Mg2Pt5AsP (P4mm)

This crystal was modelled from Mg2Pd5P2 (P4/mmm; itself a constructed crystal) by replacing Pd by Pt, then replacing 50% of the P by As in an ordered pattern.

Method
Structure relaxed by r2SCAN in the program VASP. Also run on that structure: the hybrid HSE06 (VASP). Relaxed separately: the machine-learned potential PET-OMat-S.

Computing times, on virtual CPUs of a shared Intel Xeon server
Method | k-points | One run
r2SCAN (VASP) | 8×8×4 | not given
r2SCAN (GPAW) | 8×8×4 | 4.3 min on 4 CPUs
MS-B86bl (VASP) | 8×8×4 | not given
LAK (VASP) | 8×8×4 | not given
HSE06 (VASP) | 8×8×4 | not given
HSE03 (VASP) | 8×8×4 | not given
PET-OMat-S | n/a | under 1 s on 1 CPU
One run is the wall time to compute the 9-atom cell from scratch, at fixed geometry with those k-points, plus any analysis of its bands, orbitals and charges, which differs between methods. HSE06 (VASP) takes its exact exchange from every second k-point along each axis. HSE03 (VASP) takes its exact exchange from every second k-point along each axis.

A machine-learned potential finds that this structure, once disturbed, distorts and gains at least 7 meV per atom. r2SCAN: This metal's shear constants change too much with the k-mesh or smearing to give. The formation energy's elemental references include orthorhombic P. HSE06 tends to make a metal's bands too wide and its moments too large, so a GGA is often nearer to measurement. The density of states is a broadened average over interpolated bands, and can be 20% or more from the value at the Fermi level itself.

Structure
data_Mg2Pt5AsP
_symmetry_space_group_name_H-M 'P4mm'
_symmetry_Int_Tables_number 99
_cell_length_a 4.121
_cell_length_b 4.121
_cell_length_c 8.497
_cell_angle_alpha 90
_cell_angle_beta 90
_cell_angle_gamma 90
loop_
_atom_site_label
_atom_site_fract_x
_atom_site_fract_y
_atom_site_fract_z
Mg1 0 0 0.9986
Mg2 0 0 0.506
As1 0.5 0.5 0.3772
P1 0.5 0.5 0.6404
Pt1 0.5 0.5 0.9969
Pt2 0 0.5 0.2262
Pt3 0 0.5 0.7642

Properties
Formation energy (eV/atom): r2SCAN gives −0.617, PET-OMat-S gives −0.575
Volume per atom (Å³): r2SCAN gives 16.03, PET-OMat-S gives 16.54
Bulk modulus (GPa): r2SCAN gives 164
Density of states within 0.4 eV of E_F (states/eV per atom): r2SCAN gives 0.28, HSE06 gives 0.20

It has no band gap in r2SCAN, and the states at the Fermi level are mainly Pt d. It has none in HSE06 or HSE03 either.

Stability
At 0 K, PBEsol in the program VASP finds no imaginary vibration at the zone centre, though PET-OMat-S finds almost no stiffness against one strain.